Relaxed surfaces of MnSe2 (Pa-3)

Miller indices refer to the conventional cell with roughly a = 6.4 Å. A slab's termination, or an adsorbate's site, needn't be the most stable one. Unless it was free, the lattice is the bulk crystal's, which may come from another functional.

A (111) slab (24 Mn and 48 Se atoms), relaxed in r2SCAN:
72
Lattice="9.058 0 0 -0.0006 15.6966 0 0 0 24.5862" pbc="T T F"
Se 5.49 6.775 7.097
Se 0.961 14.623 7.097
Se 3.989 1.793 7.347
Se 8.518 9.641 7.347
Se 9.019 2.934 7.37
Se 4.49 10.782 7.37
Se 1.71 6.125 7.485
Se 6.239 13.974 7.485
Mn 1.741 1.031 8.183
Mn 6.27 8.879 8.183
Mn 6.017 0.612 8.357
Mn 1.488 8.46 8.357
Mn 3.966 5.384 8.458
Mn 8.495 13.232 8.458
Mn 8.738 5.095 8.593
Mn 4.209 12.944 8.593
Se 6.26 4.159 8.961
Se 1.73 12.008 8.961
Se 8.487 1.343 9.21
Se 3.958 9.191 9.21
Se 2.908 3.063 9.384
Se 7.437 10.912 9.384
Se 7.608 7.114 9.806
Se 3.079 14.962 9.806
Se 3.98 6.665 10.614
Se 8.508 14.513 10.614
Se 0.925 4.336 10.717
Se 5.453 12.184 10.717
Se 4.995 0.336 10.773
Se 0.466 8.185 10.773
Se 6.283 3.792 11.313
Se 1.754 11.64 11.313
Mn 8.598 2.426 11.807
Mn 4.069 10.275 11.807
Mn 3.981 2.552 11.879
Mn 8.509 10.4 11.879
Mn 1.902 6.317 11.961
Mn 6.431 14.166 11.961
Mn 6.202 6.377 12.088
Mn 1.673 14.225 12.088
Se 1.815 1.16 12.594
Se 6.344 9.008 12.594
Se 7.292 0.546 13.112
Se 2.763 8.395 13.112
Se 3.2 4.597 13.231
Se 8.698 6.136 13.241
Se 7.729 12.446 13.231
Se 4.168 13.984 13.241
Se 8.635 3.926 14.191
Se 4.106 11.774 14.191
Se 5.177 1.8 14.544
Se 0.648 9.649 14.544
Se 5.293 5.711 14.602
Se 0.764 13.559 14.602
Se 1.477 1.354 14.947
Se 6.006 9.202 14.947
Mn 8.259 0.012 15.443
Mn 2.042 3.915 15.401
Mn 3.73 7.86 15.443
Mn 6.571 11.763 15.401
Mn 6.526 3.694 15.635
Mn 9.01 7.212 15.567
Mn 1.997 11.542 15.635
Mn 4.48 15.061 15.567
Se 4.2 2.951 16.506
Se 6.957 5.969 16.549
Se 2.052 6.215 16.462
Se 8.728 10.8 16.506
Se 2.427 13.818 16.549
Se 6.581 14.063 16.462
Se 7.88 2.08 16.842
Se 3.351 9.928 16.842

A (210) slab (16 Mn and 32 Se atoms, net moment 0.3 μB), relaxed in r2SCAN:
48
Lattice="6.4052 0 0 0 14.3303 0 0 0 25.7389" pbc="T T F"
Se 2.593 0.463 8.003
Se 0.12 7.557 8.265
Se 2.101 10.833 8.347
Se 0.731 3.841 8.368
Se 5.276 12.217 8.384
Se 3.77 9.066 8.71
Mn 0.395 14.054 8.698
Mn 6.173 9.913 8.809
Se 5.627 2.054 8.91
Mn 3.042 2.786 8.852
Se 3.864 5.237 9.132
Mn 3.105 12.918 9.743
Mn 6.356 5.837 10.023
Se 2.519 6.012 10.922
Se 0.752 13.345 10.991
Se 0.688 9.543 11.231
Se 2.478 2.36 11.299
Mn 3.274 8.612 11.281
Mn 6.357 1.48 11.507
Se 3.885 0.464 11.673
Se 3.871 11.225 11.83
Se 5.775 7.66 11.883
Se 5.768 4.125 11.963
Mn 6.384 11.51 12.788
Mn 3.205 4.323 12.951
Se 2.532 11.794 13.73
Se 0.638 4.619 13.935
Se 2.603 8.143 13.885
Se 0.699 1.02 14.034
Mn 3.16 0.009 14.194
Mn 0.112 7.264 14.445
Se 5.695 13.463 14.404
Se 3.918 2.386 14.636
Se 3.931 6.276 14.592
Se 5.679 9.823 14.869
Mn 6.142 2.818 15.847
Mn 3.115 10.046 15.78
Se 0.623 10.63 16.661
Mn 6.254 13.031 16.839
Se 2.45 13.888 16.803
Mn 2.856 5.526 16.883
Se 0.821 6.907 17.004
Mn 3.617 2.007 17.121
Se 1.649 3.436 17.411
Se 3.904 12.089 17.421
Se 4.767 4.201 17.633
Se 2.843 7.976 17.609
Se 5.741 0.935 17.705

A (110) slab (24 Mn and 48 Se atoms), relaxed in r2SCAN:
72
Lattice="9.058 0 0 0 12.8194 0 0 0 28.1794" pbc="T T F"
Se 8.449 3.14 7.701
Se 8.449 9.55 7.701
Se 7.226 5.461 8.561
Se 7.226 11.871 8.561
Se 5.426 0.845 8.81
Se 5.426 7.255 8.81
Mn 6.385 3.142 9.004
Mn 6.385 9.551 9.004
Mn 1.427 2.785 9.132
Mn 1.427 9.195 9.132
Se 1.743 0.373 9.532
Se 1.743 6.783 9.532
Se 4.027 3.836 9.905
Se 4.027 10.246 9.905
Mn 3.948 0.088 10.804
Mn 8.605 6.341 10.765
Mn 3.948 6.498 10.804
Mn 8.605 12.751 10.765
Se 7.632 2.428 11.186
Se 0.46 3.894 11.237
Se 7.632 8.837 11.186
Se 0.46 10.304 11.237
Se 4.047 2.549 11.928
Se 4.047 8.959 11.928
Se 6.299 5.721 12.178
Se 6.299 12.131 12.178
Se 0.813 0.667 13.227
Se 2.767 5.709 13.181
Se 0.813 7.076 13.227
Se 2.767 12.119 13.181
Mn 1.809 3.153 13.345
Mn 6.285 3.237 13.301
Mn 1.809 9.563 13.345
Mn 6.285 9.646 13.301
Se 6.292 0.653 14.147
Se 6.292 7.062 14.147
Se 8.603 3.861 14.611
Se 8.603 10.27 14.611
Mn 4.011 6.372 15.419
Mn 4.011 12.782 15.419
Mn 8.607 0.033 15.453
Se 5.02 3.869 15.529
Mn 8.607 6.443 15.453
Se 5.02 10.278 15.529
Se 3.068 2.505 15.559
Se 3.068 8.914 15.559
Se 8.588 2.505 16.571
Se 8.588 8.914 16.571
Se 1.79 5.736 16.841
Se 1.79 12.146 16.841
Se 5.367 0.679 17.51
Se 5.367 7.089 17.51
Se 7.264 5.65 17.56
Se 7.264 12.059 17.56
Mn 6.257 3.159 17.981
Mn 1.85 3.279 17.976
Mn 6.257 9.569 17.981
Mn 1.85 9.689 17.976
Se 1.789 0.63 18.853
Se 1.789 7.039 18.853
Se 4.086 3.578 19.251
Se 4.086 9.987 19.251
Mn 4.425 5.982 19.628
Mn 4.425 12.392 19.628
Mn 8.481 6.353 19.745
Mn 8.481 12.763 19.745
Se 0.387 4.065 20.015
Se 0.387 10.475 20.015
Se 7.622 2.293 20.178
Se 7.622 8.703 20.178
Se 6.425 6.371 21.07
Se 6.425 12.78 21.07

A (100) slab (8 Mn and 16 Se atoms), relaxed in r2SCAN:
24
Lattice="6.4052 0 0 0 6.4047 0 0 0 25.2705" pbc="T T F"
Se 3.928 2.375 7.086
Se 5.679 5.577 7.086
Mn 6.265 3.184 8.002
Mn 3.343 6.386 8.002
Se 0.699 0.636 8.349
Se 2.503 3.838 8.349
Se 3.909 0.744 10.399
Se 5.7 3.946 10.399
Mn 0.074 0.058 10.951
Mn 3.129 3.261 10.952
Se 2.521 5.757 11.75
Se 0.682 2.554 11.75
Se 3.884 2.555 13.521
Se 5.723 5.757 13.52
Mn 3.276 0.059 14.319
Mn 6.331 3.261 14.319
Se 0.706 0.743 14.871
Se 2.497 3.946 14.871
Se 3.902 0.636 16.921
Se 5.706 3.838 16.922
Mn 3.062 3.184 17.268
Mn 0.14 6.386 17.269
Se 0.726 2.375 18.184
Se 2.477 5.577 18.184
